Relaxed point defects in YBiO4 (P2/c)

Each is one defect in a periodic cell, named by the atoms that it adds and removes. Nearby atoms may have rearranged, and its site needn't be the most stable one. Unless it was free, the lattice is the bulk crystal's, which may come from another functional.

One O vacancy (Bi12O47Y12), loosely relaxed in r2SCAN:
71
Lattice="5.7394 -5.5092 -5.3808 5.7394 5.5092 -5.3808 4.2736 0 10.9626" pbc="T T T"
O 10.118 -0.343 -8.43
Bi 8.466 1.559 -6.688
Y 10.992 -1.423 -6.603
O 9.879 0.379 -5.793
O 7.025 -3.025 -5.526
O 7.079 2.516 -5.418
O 9.584 -2.51 -5.245
O 12.305 -0.307 -5.071
O 7.075 -0.283 -5.046
Y 5.526 -4.126 -4.132
Y 5.613 1.276 -4.015
Y 10.899 1.321 -3.976
Bi 8.271 3.907 -3.99
Bi 8.211 -1.585 -3.914
O 9.546 -0.289 -3.062
O 4.271 -0.323 -3.038
O 6.67 -2.494 -2.868
O 4.125 -3.04 -2.591
O 4.174 2.449 -2.551
O 6.853 3.129 -2.643
O 9.377 -2.931 -2.549
O 9.414 2.503 -2.532
O 6.795 0.305 -2.295
O 12.014 0.304 -2.256
Bi 8.013 -4.113 -1.251
Y 5.414 -1.293 -1.277
Y 10.606 -1.309 -1.275
Bi 2.737 1.554 -1.316
Bi 7.996 1.601 -1.245
O 3.974 0.279 -0.288
O 9.267 0.301 -0.296
O 14.449 0.327 -0.202
O 6.549 2.482 -0.003
O 6.583 -2.931 0.059
O 3.912 -2.502 0.123
O 11.827 2.477 0.083
O 9.177 -2.566 0.169
O 9.146 2.971 0.222
O 6.499 -0.259 0.475
O 11.732 -0.325 0.515
O 1.196 -0.28 0.562
Bi 7.752 -1.612 1.391
Bi 13.028 -1.539 1.524
Y 5.098 1.313 1.456
Y 10.362 1.267 1.494
Bi 7.765 3.961 1.454
O 8.989 -0.337 2.439
O 3.646 -0.274 2.48
O 9.02 5.181 2.502
O 6.356 3.028 2.676
O 6.372 -2.465 2.76
O 11.638 -2.499 2.761
O 11.566 2.996 2.817
O 8.948 -3.03 2.92
O 8.932 2.494 2.967
O 11.566 0.274 3.201
O 6.189 0.353 3.211
Bi 7.482 -3.896 4.139
Y 4.9 -1.281 4.205
Y 10.148 -1.3 4.191
Bi 7.516 1.557 4.186
Y 10.112 4.225 4.264
O 3.654 0.24 5.225
O 8.862 0.352 5.15
O 6.126 2.511 5.411
O 8.655 -2.472 5.632
O 8.705 3.017 5.707
O 6.128 -0.297 5.906
Y 4.672 1.274 6.874
Bi 7.267 -1.601 6.964
O 5.758 0.271 8.666

One O vacancy (Bi12O47Y12, charge +2), loosely relaxed in HSE06:
71
Lattice="5.7394 -5.5092 -5.3808 5.7394 5.5092 -5.3808 4.2736 0 10.9626" pbc="T T T"
O 9.974 -0.299 -8.411
Bi 8.542 1.583 -6.736
Y 11.107 -1.285 -6.644
O 9.733 0.321 -5.682
O 7.167 2.512 -5.469
O 7.113 -3.015 -5.432
O 9.669 -2.47 -5.205
O 6.948 -0.346 -4.912
O 12.305 -0.256 -4.898
Y 5.595 -4.211 -4.023
Bi 8.244 -1.594 -3.989
Y 5.612 1.325 -4.032
Bi 8.275 3.905 -4.031
Y 10.779 1.181 -3.865
O 4.198 -0.25 -3.09
O 9.448 -0.339 -2.939
O 6.886 3.064 -2.725
O 6.961 -2.511 -2.612
O 4.198 -2.976 -2.541
O 9.562 -3.024 -2.548
O 4.163 2.523 -2.542
O 9.424 2.494 -2.495
O 6.687 0.406 -2.238
O 6.606 -5.07 -2.135
O 11.93 0.286 -2.136
Bi 8.235 -4.124 -1.49
Y 5.307 -1.188 -1.41
Bi 2.74 1.599 -1.346
Bi 8.003 1.611 -1.27
Y 10.594 -1.29 -1.203
O 3.965 0.335 -0.331
O 9.175 0.307 -0.222
O 14.502 0.316 -0.183
O 11.883 2.486 -0.058
O 6.611 2.488 0.004
O 8.641 -2.667 0.136
O 4.027 -2.49 0.187
O 9.173 3.035 0.211
O 6.382 -0.491 0.428
O 1.223 -0.345 0.454
O 11.713 -0.357 0.556
Y 5.169 1.281 1.367
Y 10.427 1.326 1.477
Bi 7.772 3.924 1.47
Bi 13.005 -1.556 1.553
Bi 7.729 -1.428 1.589
O 9.183 -0.36 2.408
O 6.328 -2.599 2.52
O 3.615 -0.229 2.469
O 8.958 5.228 2.49
O 6.374 3.003 2.705
O 11.639 3.03 2.723
O 11.609 -2.496 2.772
O 8.925 2.499 2.94
O 8.907 -2.96 2.993
O 6.436 0.21 3.066
O 11.514 0.356 3.286
Bi 7.534 -3.996 4.133
Y 4.937 -1.342 4.132
Bi 7.491 1.614 4.182
Y 10.151 4.231 4.221
Y 10.155 -1.278 4.264
O 3.673 0.296 5.087
O 8.753 0.349 5.151
O 6.02 2.469 5.389
O 8.708 -2.486 5.723
O 8.622 3.022 5.669
O 5.993 -0.343 5.898
Bi 7.282 -1.555 6.867
Y 4.619 1.27 6.903
O 5.722 0.355 8.67

One O vacancy (Bi12O47Y12), relaxed in HSE06:
71
Lattice="5.7394 -5.5092 -5.3808 5.7394 5.5092 -5.3808 4.2736 0 10.9626" pbc="T T T"
O 10.018 -0.339 -8.45
Y 11.13 -1.301 -6.706
Bi 8.507 1.595 -6.621
O 9.92 0.41 -5.762
O 7.089 -3.038 -5.471
O 7.04 2.518 -5.514
O 9.641 -2.449 -5.229
O 7.108 -0.301 -4.957
O 12.279 -0.28 -4.912
Y 5.622 -4.239 -4.014
Y 5.644 1.293 -4.026
Bi 8.209 -1.687 -3.914
Bi 8.184 4.038 -3.928
Y 10.727 1.193 -3.814
O 4.184 -0.255 -3.081
O 9.425 -0.355 -2.923
O 6.638 -2.437 -2.81
O 6.863 2.94 -2.778
O 4.167 2.506 -2.57
O 6.923 -5.426 -2.461
O 9.264 -3.076 -2.547
O 4.098 -2.995 -2.527
O 9.414 2.472 -2.403
O 6.685 0.347 -2.221
O 11.916 0.275 -2.121
Y 5.25 -1.207 -1.384
Bi 2.728 1.608 -1.374
Y 10.535 -1.34 -1.167
Bi 7.991 1.55 -1.246
Bi 7.855 -4.03 -1.135
O 3.987 0.382 -0.357
O 9.191 0.317 -0.17
O 14.488 0.316 -0.19
O 6.601 2.469 -0.006
O 11.885 2.495 -0.049
O 3.875 -2.497 0.22
O 1.267 -0.314 0.291
O 9.16 3.043 0.264
O 9.082 -2.432 0.385
O 6.452 -0.522 0.405
O 11.713 -0.348 0.556
Y 5.088 1.289 1.419
Bi 13.012 -1.552 1.529
Y 10.442 1.338 1.504
Bi 7.725 3.899 1.494
Bi 7.81 -1.385 1.624
O 3.942 -0.425 2.308
O 6.402 -2.636 2.486
O 9.174 -0.262 2.531
O 8.915 5.248 2.461
O 6.295 2.985 2.702
O 11.559 3.084 2.677
O 11.625 -2.458 2.77
O 8.873 2.519 2.949
O 8.947 -2.952 3.057
O 6.465 0.209 3.063
O 11.563 0.373 3.284
Bi 7.526 -3.984 4.122
Y 4.886 -1.299 4.166
Bi 7.514 1.568 4.212
Y 10.138 4.24 4.175
Y 10.202 -1.27 4.293
O 3.685 0.347 5.013
O 8.815 0.35 5.178
O 6.069 2.473 5.386
O 8.712 -2.476 5.735
O 8.633 3.02 5.663
O 6.086 -0.287 5.852
Y 4.599 1.296 6.833
Bi 7.273 -1.571 6.872
O 5.715 0.381 8.608

One O vacancy (Bi12O47Y12, charge +1, atomic moments summing to 0.9 μB), relaxed in HSE06:
71
Lattice="5.7394 -5.5092 -5.3808 5.7394 5.5092 -5.3808 4.2736 0 10.9626" pbc="T T T"
O 9.939 -0.311 -8.431
Y 11.098 -1.289 -6.685
Bi 8.531 1.573 -6.713
O 9.805 0.353 -5.715
O 7.151 2.51 -5.478
O 7.093 -3.035 -5.446
O 9.64 -2.464 -5.232
O 7.014 -0.332 -4.93
O 12.318 -0.244 -4.921
Y 5.596 -4.223 -4.027
Y 5.636 1.31 -4.029
Bi 8.271 3.927 -4.022
Bi 8.223 -1.645 -3.948
Y 10.758 1.178 -3.847
O 4.206 -0.252 -3.087
O 9.439 -0.346 -2.943
O 6.795 -2.457 -2.695
O 6.889 3.023 -2.748
O 9.428 -3.035 -2.573
O 4.164 2.508 -2.567
O 4.158 -2.984 -2.544
O 9.43 2.48 -2.471
O 6.642 -5.245 -2.318
O 6.687 0.4 -2.219
O 11.922 0.275 -2.135
Y 5.297 -1.186 -1.403
Bi 2.739 1.611 -1.352
Bi 8.1 -4.115 -1.326
Bi 7.996 1.611 -1.259
Y 10.544 -1.315 -1.194
O 3.962 0.345 -0.333
O 9.167 0.32 -0.202
O 14.486 0.306 -0.188
O 11.882 2.478 -0.052
O 6.597 2.493 0.01
O 4.008 -2.5 0.186
O 9.159 3.041 0.221
O 8.851 -2.53 0.257
O 6.388 -0.498 0.441
O 1.233 -0.356 0.398
O 11.688 -0.365 0.552
Y 5.119 1.281 1.399
Bi 12.993 -1.566 1.526
Y 10.429 1.327 1.482
Bi 7.748 3.917 1.481
Bi 7.761 -1.392 1.612
O 3.691 -0.293 2.442
O 6.362 -2.607 2.511
O 9.175 -0.307 2.475
O 8.939 5.234 2.481
O 6.344 2.997 2.713
O 11.613 3.042 2.714
O 11.613 -2.483 2.776
O 8.908 2.511 2.933
O 8.925 -2.961 3.027
O 6.445 0.217 3.072
O 11.513 0.365 3.286
Bi 7.526 -3.996 4.125
Y 4.932 -1.329 4.144
Bi 7.509 1.601 4.191
Y 10.149 4.235 4.205
Y 10.174 -1.277 4.284
O 3.768 0.308 5.082
O 8.788 0.359 5.161
O 6.053 2.473 5.398
O 8.707 -2.479 5.724
O 8.635 3.021 5.658
O 6.054 -0.325 5.888
Bi 7.288 -1.565 6.881
Y 4.623 1.281 6.893
O 5.731 0.358 8.654

Cr in place of one Y atom (Bi12CrO48Y11, charge +3), loosely relaxed in r2SCAN:
72
Lattice="5.7394 -5.5092 -5.3808 5.7394 5.5092 -5.3808 4.2736 0 10.9626" pbc="T T T"
O 9.513 -0.374 -8.025
Bi 8.529 1.274 -6.934
Y 11.038 -1.336 -6.668
O 6.8 -3.351 -5.566
O 9.81 0.402 -5.613
O 7.387 2.51 -5.519
O 9.411 -2.504 -5.256
O 7.049 -0.387 -5.124
O 12.375 -0.27 -5.126
Cr 6.299 -4.373 -4.22
Y 5.715 1.349 -4.1
Y 10.994 1.337 -3.994
Bi 8.386 3.756 -3.974
Bi 8.254 -1.387 -3.819
O 6.816 -2.834 -3.155
O 4.482 -0.288 -3.11
O 9.827 -0.374 -3.038
O 6.84 3.042 -2.78
O 4.231 2.463 -2.653
O 6.431 -5.08 -2.52
O 9.393 2.441 -2.471
O 9.331 -2.892 -2.376
O 3.991 -2.764 -2.371
O 7.033 0.106 -2.436
O 12.262 0.191 -2.328
Bi 8.012 -4.193 -1.403
Bi 2.82 1.604 -1.387
Y 5.379 -1.298 -1.297
Y 10.714 -1.318 -1.178
Bi 7.938 1.561 -1.183
O 3.914 0.248 -0.312
O 6.805 -2.952 -0.215
O 9.165 0.187 -0.239
O 11.408 2.329 -0.243
O 6.294 2.367 -0.248
O 8.928 3.003 0.257
O 4.329 -2.317 0.442
O 6.497 -0.225 0.416
O 9.475 -2.395 0.497
O 1.251 -0.282 0.47
O 11.996 -0.206 0.464
Bi 7.813 -1.514 1.295
Y 5.042 1.328 1.382
Y 10.291 1.301 1.445
Bi 13.049 -1.654 1.5
Bi 7.741 4.117 1.618
O 6.442 -2.469 2.628
O 3.419 -0.174 2.551
O 8.747 -0.218 2.603
O 11.502 2.906 2.553
O 6.301 2.961 2.578
O 9.19 5.167 2.588
O 11.634 -2.559 2.852
O 8.881 2.549 2.991
O 9.017 -3.153 3.086
O 5.982 0.35 3.187
O 11.146 0.382 3.291
Bi 7.498 1.393 4.019
Y 10.318 4.009 4.141
Bi 7.354 -3.745 4.159
Y 4.813 -1.31 4.202
Y 10.014 -1.339 4.246
O 3.538 0.335 5.224
O 8.788 0.431 5.241
O 6.307 2.494 5.415
O 8.258 -2.277 5.461
O 8.969 3.318 5.793
O 5.998 -0.335 5.885
O 9.05 -4.517 6.442
Y 4.694 1.288 6.927
Bi 7.246 -1.421 7.097
O 5.998 0.134 8.596

Cr in place of one Y atom (Bi12CrO48Y11, charge +1, atomic moments summing to 1.8 μB), loosely relaxed in r2SCAN:
72
Lattice="5.7394 -5.5092 -5.3808 5.7394 5.5092 -5.3808 4.2736 0 10.9626" pbc="T T T"
O 10.167 -0.501 -8.557
Y 11.132 -1.339 -6.645
Bi 8.245 1.424 -6.424
O 9.919 0.432 -5.884
O 6.899 2.577 -5.371
O 7.007 -2.911 -5.344
O 9.629 -2.466 -5.28
O 7.165 -0.133 -5.073
O 12.244 -0.287 -4.976
Bi 8.21 -1.619 -3.973
Cr 5.452 -4.79 -3.918
Y 5.535 1.329 -3.945
Y 10.873 1.31 -3.933
Bi 8.222 3.984 -3.931
O 4.768 -3.43 -3.377
O 4.341 -0.496 -3.062
O 9.5 -0.316 -3.069
O 6.799 3.055 -2.706
O 9.423 -3.044 -2.581
O 4.035 2.486 -2.596
O 9.357 2.522 -2.538
O 6.671 -5.156 -2.422
O 6.979 -2.25 -2.432
O 12.026 0.247 -2.27
O 6.648 0.416 -2.218
Bi 7.938 -3.868 -1.297
Y 10.584 -1.289 -1.278
Y 5.389 -1.23 -1.192
Bi 2.66 1.625 -1.228
Bi 7.98 1.61 -1.232
O 3.94 0.328 -0.282
O 9.336 0.38 -0.326
O 6.523 -3.018 0.039
O 14.722 0.437 -0.008
O 6.548 2.51 0
O 3.772 -2.516 0.066
O 9.11 -2.465 0.139
O 11.736 2.513 0.156
O 9.118 3.036 0.225
O 6.542 -0.286 0.488
O 11.825 -0.263 0.45
O 1.157 -0.217 0.484
Y 5.153 1.298 1.446
Bi 12.873 -1.653 1.513
Bi 7.731 -1.633 1.504
Y 10.364 1.284 1.494
Bi 7.746 4 1.478
O 3.8 -0.31 2.405
O 9.031 -0.325 2.422
O 9.04 5.192 2.518
O 6.27 -2.493 2.745
O 6.389 3.006 2.725
O 8.859 -3.047 2.83
O 11.481 -2.513 2.793
O 9.011 2.52 2.957
O 11.941 2.922 2.987
O 11.605 0.218 3.163
O 6.275 0.329 3.225
Bi 7.478 -3.945 4.25
Y 4.879 -1.275 4.176
Y 10.083 -1.264 4.19
Bi 7.534 1.635 4.179
Y 10.155 4.248 4.243
O 3.431 0.331 5.099
O 8.814 0.409 5.207
O 8.424 -2.235 5.267
O 6.049 2.503 5.434
O 8.598 3.08 5.624
O 5.928 -0.29 5.963
Bi 7.249 -1.572 6.82
Y 4.581 1.31 6.863
O 5.761 0.331 8.67

Cr in place of one Y atom (Bi12CrO48Y11, charge -1, atomic moments summing to 1.8 μB), loosely relaxed in r2SCAN:
72
Lattice="5.7394 -5.5092 -5.3808 5.7394 5.5092 -5.3808 4.2736 0 10.9626" pbc="T T T"
O 9.425 -0.412 -7.964
Bi 8.472 1.248 -6.832
Y 11.043 -1.347 -6.704
O 9.888 0.424 -5.648
O 6.902 -3.237 -5.514
O 7.306 2.489 -5.485
O 9.453 -2.49 -5.3
O 7.118 -0.319 -5.196
O 12.325 -0.324 -5.141
Cr 6.263 -4.333 -4.128
Y 5.657 1.306 -4.062
Bi 8.172 -1.499 -3.873
Y 10.92 1.314 -3.917
Bi 8.31 3.807 -3.918
O 6.648 -2.781 -3.082
O 4.395 -0.36 -3.128
O 9.661 -0.379 -3.073
O 6.8 2.951 -2.765
O 4.165 2.417 -2.67
O 9.295 -2.949 -2.565
O 6.502 -5.214 -2.546
O 3.934 -2.845 -2.37
O 12.163 0.036 -2.445
O 6.94 0.054 -2.427
O 9.346 2.424 -2.402
Bi 2.77 1.586 -1.351
Bi 8.022 -4.196 -1.262
Y 5.328 -1.36 -1.29
Y 10.658 -1.353 -1.283
Bi 7.882 1.481 -1.169
O 3.982 0.254 -0.359
O 9.334 0.288 -0.338
O 6.223 2.307 -0.288
O 6.647 -2.99 -0.051
O 11.654 2.501 0.047
O 9.297 -2.494 0.204
O 8.846 2.958 0.315
O 6.606 -0.267 0.408
O 1.377 -0.209 0.421
O 4.218 -2.336 0.458
O 11.831 -0.292 0.478
Bi 7.771 -1.683 1.412
Y 5.033 1.265 1.375
Y 10.284 1.378 1.427
Bi 13 -1.644 1.503
Bi 7.719 4.194 1.668
O 8.684 -0.136 2.526
O 6.324 2.849 2.536
O 3.528 -0.252 2.581
O 11.451 3.003 2.644
O 9.139 5.279 2.704
O 8.957 -2.897 2.802
O 6.356 -2.559 2.755
O 11.596 -2.521 2.812
O 8.892 2.641 3.048
O 5.933 0.308 3.224
O 11.131 0.427 3.234
Bi 7.489 1.391 3.944
Y 10.006 -1.29 4.164
Y 10.335 4.098 4.206
Bi 7.52 -3.941 4.26
Y 4.841 -1.389 4.274
O 8.848 0.521 5.168
O 3.53 0.165 5.376
O 6.318 2.504 5.367
O 8.474 -2.194 5.456
O 6.065 -0.272 5.894
O 8.977 3.395 5.864
O 9.037 -4.569 6.448
Y 4.705 1.319 6.891
Bi 7.237 -1.567 6.967
O 5.892 0.234 8.601

Cr in place of one Y atom (Bi12CrO48Y11, charge -3), loosely relaxed in r2SCAN:
72
Lattice="5.7394 -5.5092 -5.3808 5.7394 5.5092 -5.3808 4.2736 0 10.9626" pbc="T T T"
O 9.452 -0.372 -8.029
Bi 8.52 1.302 -6.811
Y 10.957 -1.412 -6.726
O 9.941 0.369 -5.683
O 7.182 2.343 -5.434
O 9.528 -2.462 -5.255
O 12.291 -0.288 -5.192
O 7.138 -0.373 -5.127
O 6.761 -3.158 -5.048
Bi 8.289 3.849 -4.054
Y 5.641 1.353 -4.008
Cr 5.57 -3.824 -3.935
Bi 8.238 -1.573 -3.881
Y 10.871 1.346 -3.914
O 4.339 -0.351 -2.994
O 9.519 -0.265 -2.995
O 6.278 -4.928 -2.938
O 6.769 3.178 -2.809
O 4.368 -3.17 -2.743
O 6.774 -2.383 -2.674
O 4.101 2.452 -2.714
O 9.458 -2.928 -2.576
O 12.098 0.139 -2.468
O 9.334 2.506 -2.465
O 6.823 0.342 -2.351
Bi 8.015 -4.064 -1.265
Y 10.665 -1.305 -1.305
Bi 2.687 1.312 -1.261
Y 5.459 -1.281 -1.212
Bi 7.949 1.544 -1.138
O 4.229 0.261 -0.277
O 9.475 0.411 -0.345
O 6.361 2.46 -0.2
O 1.602 -0.416 0.019
O 3.991 -2.521 0.115
O 6.607 -2.948 0.153
O 9.229 -2.476 0.163
O 11.663 2.707 0.219
O 8.943 2.998 0.317
O 6.777 -0.203 0.391
O 11.896 -0.251 0.45
O 14.844 0.662 0.591
Y 5.099 1.359 1.37
Bi 7.763 -1.685 1.482
Bi 12.973 -1.678 1.54
Y 10.346 1.337 1.504
Bi 7.719 4.228 1.568
O 3.552 -0.264 2.491
O 8.793 -0.23 2.552
O 6.42 2.96 2.604
O 11.435 -2.462 2.698
O 6.285 -2.472 2.816
O 9.048 5.245 2.754
O 8.895 -2.978 2.877
O 11.83 2.855 2.873
O 8.99 2.502 3.009
O 6.046 0.36 3.123
O 11.198 0.356 3.277
Bi 7.513 1.432 4.067
Y 4.823 -1.275 4.211
Y 10.057 -1.316 4.213
Y 10.302 4.022 4.198
Bi 7.435 -3.961 4.312
O 8.881 0.434 5.208
O 6.203 2.535 5.346
O 3.55 0.184 5.383
O 6.242 -0.107 5.631
O 8.637 -2.307 5.741
O 8.804 3.24 5.701
Bi 7.179 -1.389 6.927
Y 4.674 1.33 6.869
O 5.879 -0.02 8.253

Cr in place of one Y atom (Bi12CrO48Y11, charge -2, atomic moments summing to 0.9 μB), loosely relaxed in r2SCAN:
72
Lattice="5.7394 -5.5092 -5.3808 5.7394 5.5092 -5.3808 4.2736 0 10.9626" pbc="T T T"
O 9.399 -0.423 -7.962
O 12.206 0.19 -8.042
Bi 8.465 1.252 -6.828
Y 11.036 -1.348 -6.727
O 9.912 0.448 -5.669
O 6.897 -3.239 -5.537
O 7.29 2.464 -5.48
O 9.449 -2.473 -5.333
O 7.124 -0.342 -5.182
O 12.282 -0.324 -5.15
Cr 6.25 -4.37 -4.14
Y 5.662 1.283 -4.061
Bi 8.189 -1.524 -3.862
Y 10.897 1.353 -3.907
Bi 8.28 3.834 -3.889
O 6.653 -2.838 -3.094
O 4.414 -0.379 -3.124
O 9.615 -0.308 -3.071
O 6.79 2.91 -2.765
O 4.149 2.402 -2.693
O 9.358 -2.894 -2.62
O 12.157 0.071 -2.471
O 3.942 -2.848 -2.361
O 6.926 0.026 -2.408
O 9.334 2.452 -2.37
Bi 2.761 1.582 -1.354
Y 5.323 -1.358 -1.254
Y 10.661 -1.345 -1.326
Bi 8.015 -4.197 -1.241
Bi 7.877 1.454 -1.153
O 4.009 0.281 -0.363
O 9.361 0.28 -0.343
O 6.216 2.323 -0.308
O 6.613 -2.935 0.033
O 11.651 2.515 0.076
O 9.3 -2.506 0.189
O 8.837 2.912 0.332
O 1.408 -0.197 0.359
O 6.636 -0.215 0.413
O 4.17 -2.318 0.465
O 11.838 -0.292 0.462
O 14.758 0.922 1.041
Bi 7.758 -1.69 1.407
Y 5.04 1.312 1.375
Y 10.284 1.367 1.432
Bi 12.993 -1.651 1.493
Bi 7.765 4.255 1.624
O 8.682 -0.151 2.528
O 6.388 2.885 2.518
O 3.563 -0.247 2.58
O 11.466 2.993 2.652
O 8.951 -2.906 2.791
O 6.348 -2.522 2.797
O 11.585 -2.524 2.797
O 9.126 5.289 2.791
O 8.94 2.62 3.057
O 5.913 0.353 3.246
O 11.131 0.413 3.236
Bi 7.508 1.406 3.936
Y 10.012 -1.304 4.164
Y 10.343 4.081 4.216
Bi 7.508 -3.933 4.261
Y 4.83 -1.373 4.305
O 8.858 0.517 5.164
O 6.319 2.506 5.357
O 8.479 -2.191 5.456
O 3.485 0.068 5.5
O 6.106 -0.256 5.885
O 8.98 3.391 5.868
Y 4.701 1.299 6.89
Bi 7.244 -1.568 6.97
O 5.917 0.214 8.576

Cr in place of one Y atom (Bi12CrO48Y11, atomic moments summing to 0.9 μB), loosely relaxed in r2SCAN:
72
Lattice="5.7394 -5.5092 -5.3808 5.7394 5.5092 -5.3808 4.2736 0 10.9626" pbc="T T T"
O 9.457 -0.398 -7.971
Bi 8.481 1.261 -6.852
Y 11.041 -1.349 -6.678
O 9.857 0.41 -5.63
O 6.889 -3.246 -5.526
O 7.323 2.506 -5.488
O 9.443 -2.505 -5.263
O 7.095 -0.315 -5.189
O 12.392 -0.293 -5.163
Cr 6.279 -4.298 -4.124
Y 5.659 1.329 -4.063
Bi 8.162 -1.471 -3.874
Y 10.927 1.297 -3.926
Bi 8.319 3.802 -3.933
O 6.652 -2.74 -3.091
O 9.719 -0.458 -3.084
O 4.391 -0.334 -3.126
O 6.798 2.996 -2.762
O 4.176 2.432 -2.645
O 6.574 -5.141 -2.482
O 9.242 -3.012 -2.492
O 3.944 -2.829 -2.37
O 12.165 0.013 -2.436
O 6.96 0.08 -2.436
O 9.343 2.399 -2.429
Bi 2.774 1.58 -1.35
Bi 8.015 -4.19 -1.25
Y 5.333 -1.35 -1.307
Y 10.659 -1.367 -1.246
Bi 7.888 1.5 -1.164
O 3.966 0.237 -0.35
O 9.318 0.282 -0.336
O 6.22 2.298 -0.273
O 6.66 -3.037 -0.143
O 11.629 2.475 0.004
O 9.258 -2.52 0.202
O 8.847 2.986 0.304
O 6.595 -0.296 0.403
O 4.246 -2.333 0.464
O 11.828 -0.3 0.492
O 1.356 -0.214 0.451
Bi 7.779 -1.668 1.429
Y 5.024 1.232 1.384
Y 10.286 1.377 1.422
Bi 13.009 -1.644 1.515
Bi 7.689 4.159 1.694
O 8.701 -0.128 2.526
O 6.282 2.83 2.548
O 3.508 -0.254 2.592
O 11.458 2.99 2.638
O 9.149 5.268 2.642
O 6.356 -2.586 2.718
O 8.957 -2.888 2.812
O 11.604 -2.527 2.82
O 8.861 2.649 3.042
O 5.971 0.263 3.198
O 11.133 0.43 3.243
Bi 7.477 1.383 3.957
Y 4.848 -1.406 4.246
Y 10.003 -1.285 4.176
Y 10.329 4.102 4.195
Bi 7.516 -3.944 4.269
O 8.832 0.52 5.18
O 3.568 0.254 5.266
O 6.31 2.5 5.376
O 8.444 -2.19 5.456
O 6.021 -0.286 5.892
O 8.973 3.395 5.858
O 9.051 -4.532 6.481
Y 4.703 1.329 6.899
Bi 7.23 -1.54 6.977
O 5.903 0.223 8.597

Cr in place of one Y atom (Bi12CrO48Y11, charge +2, atomic moments summing to 0.9 μB), loosely relaxed in r2SCAN:
72
Lattice="5.7394 -5.5092 -5.3808 5.7394 5.5092 -5.3808 4.2736 0 10.9626" pbc="T T T"
O 10.101 -0.216 -8.52
Bi 8.567 1.617 -6.8
Y 11.104 -1.264 -6.675
O 9.708 0.296 -5.721
O 9.281 -2.615 -5.399
O 7.192 2.485 -5.439
O 6.876 -0.516 -4.975
O 12.218 -0.327 -4.961
O 6.351 -3.437 -4.563
Cr 5.753 -4.834 -4.118
Y 5.685 1.329 -4.088
Bi 8.372 3.824 -3.97
Bi 8.283 -1.516 -3.907
Y 10.948 1.301 -3.95
O 9.62 -0.304 -3.026
O 4.054 -0.121 -2.991
O 4.191 -2.887 -2.675
O 6.903 3.077 -2.69
O 9.507 -3.02 -2.575
O 4.325 2.592 -2.647
O 9.452 2.486 -2.523
O 6.558 -5.063 -2.402
O 7.089 -2.245 -2.395
O 6.724 0.39 -2.306
O 12.11 0.312 -2.174
Bi 2.983 1.405 -1.629
Bi 8.022 -3.914 -1.359
Y 5.414 -1.275 -1.294
Y 10.644 -1.28 -1.226
Bi 7.972 1.634 -1.249
O 3.917 0.212 -0.265
O 9.237 0.332 -0.301
O 6.636 -3.075 0.005
O 14.582 0.338 -0.05
O 6.484 2.501 -0.025
O 4.034 -2.526 0.132
O 11.803 2.472 0.095
O 9.212 -2.495 0.174
O 9.107 3.023 0.189
O 1.076 -0.496 0.52
O 6.468 -0.345 0.478
O 11.734 -0.301 0.53
Bi 7.771 -1.624 1.413
Y 5.129 1.265 1.424
Bi 13.02 -1.536 1.492
Y 10.351 1.304 1.48
Bi 7.738 3.96 1.469
O 3.662 -0.268 2.449
O 8.981 -0.297 2.415
O 9.034 5.19 2.463
O 6.384 -2.485 2.737
O 6.351 3.017 2.707
O 11.587 3.024 2.805
O 8.971 -3.025 2.888
O 11.722 -2.535 2.853
O 8.917 2.502 2.923
O 6.192 0.343 3.22
O 11.587 0.308 3.2
Y 10.105 -1.232 4.102
Bi 7.563 -3.867 4.227
Y 4.907 -1.292 4.174
Bi 7.5 1.589 4.17
Y 10.099 4.16 4.179
O 3.458 0.308 5.105
O 8.869 0.418 5.131
O 8.517 -2.251 5.357
O 6.133 2.522 5.463
O 8.698 3.05 5.649
O 6.002 -0.303 5.96
Y 4.616 1.303 6.848
Bi 7.266 -1.618 6.892
O 5.576 0.423 8.805
